Relaxed crystal structures

SrCdO2 (R-3m), relaxed in r2SCAN:
{"group": "R-3m", "cell": {"a": 3.808, "c": 19.166}, "sites": [["Cd", "3a", 0, 0, 0], ["Sr", "3b", 0, 0, 0.5], ["O", "6c", 0, 0, 0.102]]}

Cd17Al2Si6O32 (P-1), relaxed in r2SCAN:
{"group": "P-1", "cell": {"a": 8.401, "b": 11.11, "c": 8.34, "alpha": 88.51, "beta": 75.47, "gamma": 89}, "sites": [["Cd", "2i", 0.9374, 0.1272, 0.0091], ["Cd", "1f", 0.5, 0, 0.5], ["Cd", "2i", 0.2516, 1.002, 0.2489], ["Cd", "2i", 0.2459, 0.5004, 0.75], ["Cd", "1e", 0.5, 0.5, 0], ["Cd", "1g", 0, 0.5, 0.5], ["Cd", "2i", 0.1415, 0.2905, 0.1413], ["Cd", "2i", 0.6188, 0.2774, 0.6365], ["Cd", "2i", 0.1207, 0.2176, 0.619], ["Cd", "2i", 0.5855, 0.2211, 0.1459], ["Al", "2i", 0.3416, 0.0982, 0.902], ["Si", "2i", 0.8396, 0.1022, 0.4122], ["Si", "2i", 0.3432, 0.4097, 0.4167], ["Si", "2i", 0.8402, 0.3997, 0.9116], ["O", "2i", 0.5116, 0.0954, 0.7319], ["O", "2i", 0.002, 0.1049, 0.2551], ["O", "2i", -0.0041, 0.4087, 0.75], ["O", "2i", 0.4986, 0.4109, 0.2534], ["O", "2i", 0.2279, 0.465, 0.0192], ["O", "2i", 0.7275, 0.454, 0.5236], ["O", "2i", 0.2196, 0.0365, 0.5255], ["O", "2i", 0.7119, 0.0511, 0.0212], ["O", "2i", 0.1686, 0.1747, 0.8632], ["O", "2i", 0.6775, 0.1679, 0.3699], ["O", "2i", 0.3598, 0.1678, 0.0868], ["O", "2i", 0.8727, 0.1668, 0.5762], ["O", "2i", 0.3783, 0.3437, 0.5818], ["O", "2i", 0.8862, 0.3308, 0.0724], ["O", "2i", 0.675, 0.3344, 0.8852], ["O", "2i", 0.1806, 0.3419, 0.3847]]}

Na2Cd15Si8O32 (P-1), relaxed in r2SCAN:
{"group": "P-1", "cell": {"a": 8.352, "b": 11.096, "c": 8.394, "alpha": 88.85, "beta": 74.73, "gamma": 89.04}, "sites": [["Cd", "2i", 0.9428, 0.1307, 0.0254], ["Cd", "1f", 0.5, 0, 0.5], ["Cd", "2i", 0.2491, 0.0022, 0.2465], ["Cd", "2i", 0.2427, 0.4985, 0.7559], ["Cd", "1e", 0.5, 0.5, 0], ["Cd", "1g", 0, 0.5, 0.5], ["Na", "2i", 0.1417, 0.2962, 0.1487], ["Cd", "2i", 0.6174, 0.2804, 0.6353], ["Cd", "2i", 0.1182, 0.2188, 0.6182], ["Cd", "2i", 0.5834, 0.2241, 0.1444], ["Si", "2i", 0.3383, 0.0945, 0.9048], ["Si", "2i", 0.8356, 0.0966, 0.4162], ["Si", "2i", 0.3418, 0.4077, 0.4218], ["Si", "2i", 0.8338, 0.3954, 0.9104], ["O", "2i", 0.5011, 0.0927, 0.7475], ["O", "2i", -0.0003, 0.0946, 0.2609], ["O", "2i", 0.9946, 0.4003, 0.7503], ["O", "2i", 0.4984, 0.4078, 0.2566], ["O", "2i", 0.2291, 0.4696, 0.0199], ["O", "2i", 0.7262, 0.4549, 0.5159], ["O", "2i", 0.2276, 0.0411, 0.5163], ["O", "2i", 0.7144, 0.046, 0.0283], ["O", "2i", 0.179, 0.1583, 0.8567], ["O", "2i", 0.6726, 0.161, 0.3726], ["O", "2i", 0.3649, 0.159, 0.0696], ["O", "2i", 0.8658, 0.1631, 0.5795], ["O", "2i", 0.3785, 0.3412, 0.5853], ["O", "2i", 0.8718, 0.322, 0.0695], ["O", "2i", 0.6674, 0.3318, 0.8796], ["O", "2i", 0.1787, 0.3419, 0.3919]]}

Mg2Cd15Al2Si6O32 (P-1), relaxed in r2SCAN:
{"group": "P-1", "cell": {"a": 8.347, "b": 10.928, "c": 8.305, "alpha": 87.81, "beta": 75.87, "gamma": 88.81}, "sites": [["Cd", "2i", 0.9298, 0.1331, 0.0158], ["Cd", "1f", 0.5, 0, 0.5], ["Cd", "2i", 0.2481, 0.006, 0.2512], ["Cd", "2i", 0.2459, 0.4973, 0.7505], ["Cd", "1e", 0.5, 0.5, 0], ["Cd", "1g", 0, 0.5, 0.5], ["Mg", "2i", 0.1442, 0.2929, 0.1457], ["Cd", "2i", 0.6158, 0.2792, 0.6439], ["Cd", "2i", 0.1186, 0.2183, 0.6162], ["Cd", "2i", 0.5763, 0.2195, 0.1444], ["Al", "2i", 0.3368, 0.1012, 0.9026], ["Si", "2i", 0.8404, 0.1098, 0.411], ["Si", "2i", 0.3419, 0.4081, 0.4113], ["Si", "2i", 0.847, 0.4058, 0.9155], ["O", "2i", 0.5094, 0.0944, 0.7341], ["O", "2i", 0.0056, 0.1244, 0.2573], ["O", "2i", 0.9978, 0.4102, 0.7486], ["O", "2i", 0.5027, 0.4135, 0.2531], ["O", "2i", 0.2249, 0.4554, 0.0269], ["O", "2i", 0.7271, 0.4543, 0.527], ["O", "2i", 0.2128, 0.0329, 0.5288], ["O", "2i", 0.7084, 0.051, 0.0156], ["O", "2i", 0.1606, 0.1723, 0.8614], ["O", "2i", 0.6747, 0.1712, 0.3662], ["O", "2i", 0.3449, 0.18, 0.0847], ["O", "2i", 0.8681, 0.1722, 0.5792], ["O", "2i", 0.3733, 0.3378, 0.5782], ["O", "2i", 0.9058, 0.3413, 0.0752], ["O", "2i", 0.6821, 0.3336, 0.8948], ["O", "2i", 0.1829, 0.3412, 0.3675]]}

Mg2Cd15Si6B2O32 (P-1), relaxed in r2SCAN:
{"group": "P-1", "cell": {"a": 8.28, "b": 10.772, "c": 8.211, "alpha": 88.57, "beta": 74.76, "gamma": 88.67}, "sites": [["Cd", "2i", 0.9378, 0.1244, 0.0168], ["Cd", "1f", 0.5, 0, 0.5], ["Cd", "2i", 0.2646, 0.0016, 0.2374], ["Cd", "2i", 0.2457, 0.5097, 0.7432], ["Cd", "1e", 0.5, 0.5, 0], ["Cd", "1g", 0, 0.5, 0.5], ["Mg", "2i", 0.1522, 0.2877, 0.1282], ["Cd", "2i", 0.6003, 0.2767, 0.657], ["Cd", "2i", 0.1241, 0.2157, 0.6251], ["Cd", "2i", 0.5751, 0.2061, 0.1414], ["B", "2i", 0.3293, 0.1023, 0.9057], ["Si", "2i", 0.8399, 0.1093, 0.4184], ["Si", "2i", 0.341, 0.4051, 0.4053], ["Si", "2i", 0.8487, 0.4014, 0.9155], ["O", "2i", 0.4776, 0.097, 0.7617], ["O", "2i", 0.0072, 0.1188, 0.261], ["O", "2i", 1.0034, 0.4063, 0.746], ["O", "2i", 0.5072, 0.4053, 0.2465], ["O", "2i", 0.2245, 0.4581, 0.0227], ["O", "2i", 0.7245, 0.4526, 0.5377], ["O", "2i", 0.2211, 0.0341, 0.5189], ["O", "2i", 0.7156, 0.0319, 0.033], ["O", "2i", 0.1818, 0.169, 0.8728], ["O", "2i", 0.6725, 0.1731, 0.3757], ["O", "2i", 0.3521, 0.1686, 0.0593], ["O", "2i", 0.8655, 0.1705, 0.591], ["O", "2i", 0.3682, 0.3386, 0.577], ["O", "2i", 0.9096, 0.3347, 0.0732], ["O", "2i", 0.684, 0.3266, 0.8969], ["O", "2i", 0.1846, 0.3366, 0.3583]]}

Ca2Cd15Al2Si6O32 (P-1), relaxed in r2SCAN:
{"group": "P-1", "cell": {"a": 8.437, "b": 11.153, "c": 8.322, "alpha": 88.63, "beta": 75.21, "gamma": 88.92}, "sites": [["Cd", "2i", 0.9371, 0.1245, 0.002], ["Cd", "1f", 0.5, 0, 0.5], ["Cd", "2i", 0.2531, 0.0026, 0.2501], ["Cd", "2i", 0.2474, 0.5004, 0.7514], ["Cd", "1e", 0.5, 0.5, 0], ["Cd", "1g", 0, 0.5, 0.5], ["Ca", "2i", 0.139, 0.2889, 0.1397], ["Cd", "2i", 0.6199, 0.2768, 0.6333], ["Cd", "2i", 0.1213, 0.2188, 0.6218], ["Cd", "2i", 0.5866, 0.2209, 0.1466], ["Al", "2i", 0.3438, 0.0983, 0.9032], ["Si", "2i", 0.8403, 0.0997, 0.4105], ["Si", "2i", 0.3427, 0.4099, 0.4187], ["Si", "2i", 0.8366, 0.3979, 0.9106], ["O", "2i", 0.5117, 0.0955, 0.7308], ["O", "2i", 0.0006, 0.1031, 0.2512], ["O", "2i", 0.9946, 0.4079, 0.75], ["O", "2i", 0.4978, 0.4106, 0.2542], ["O", "2i", 0.229, 0.4671, 0.0198], ["O", "2i", 0.7279, 0.454, 0.5208], ["O", "2i", 0.2197, 0.0383, 0.5278], ["O", "2i", 0.712, 0.0502, 0.0214], ["O", "2i", 0.1705, 0.1784, 0.8704], ["O", "2i", 0.6784, 0.1667, 0.3708], ["O", "2i", 0.3629, 0.1664, 0.0882], ["O", "2i", 0.8748, 0.164, 0.5746], ["O", "2i", 0.3787, 0.3441, 0.5835], ["O", "2i", 0.8815, 0.3274, 0.0698], ["O", "2i", 0.6725, 0.3345, 0.8812], ["O", "2i", 0.1815, 0.3429, 0.3861]]}

Ca2Cd15Al2Si6O32 (P-1), relaxed in r2SCAN:
{"group": "P-1", "cell": {"a": 8.685, "b": 11.182, "c": 8.364, "alpha": 90.02, "beta": 74.98, "gamma": 92.33}, "sites": [["Al", "2i", 0.9283, 0.1852, 0.0393], ["Cd", "1f", 0.5, 0, 0.5], ["Cd", "2i", 0.2566, 0.9729, 0.2436], ["Cd", "2i", 0.2424, 0.5002, 0.7553], ["Cd", "1e", 0.5, 0.5, 0], ["Cd", "1g", 0, 0.5, 0.5], ["Cd", "2i", 0.1924, 0.2815, 0.1388], ["Cd", "2i", 0.6007, 0.2821, 0.6239], ["Ca", "2i", 0.1115, 0.2187, 0.6261], ["Cd", "2i", 0.5778, 0.2182, 0.1454], ["Cd", "2i", 0.3007, 0.0765, 0.877], ["Si", "2i", 0.8288, 0.1108, 0.3926], ["Si", "2i", 0.3381, 0.4122, 0.4202], ["Si", "2i", 0.8221, 0.4072, 0.8997], ["O", "2i", 0.5278, 0.0988, 0.7113], ["O", "2i", 0.9736, 0.144, 0.2261], ["O", "2i", 0.9815, 0.4123, 0.7465], ["O", "2i", 0.4895, 0.4104, 0.2561], ["O", "2i", 0.2293, 0.4601, 0.0193], ["O", "2i", 0.7221, 0.4534, 0.5133], ["O", "2i", 0.2157, 0.0327, 0.5946], ["O", "2i", 0.7752, 0.0978, -0.0035], ["O", "2i", 0.113, 0.2026, 0.9001], ["O", "2i", 0.6706, 0.1792, 0.3707], ["O", "2i", 0.3562, 0.1407, 0.1216], ["O", "2i", 0.8792, 0.1549, 0.5591], ["O", "2i", 0.362, 0.3433, 0.5846], ["O", "2i", 0.8526, 0.3342, 0.0611], ["O", "2i", 0.6572, 0.3476, 0.8686], ["O", "2i", 0.1744, 0.3478, 0.3889]]}
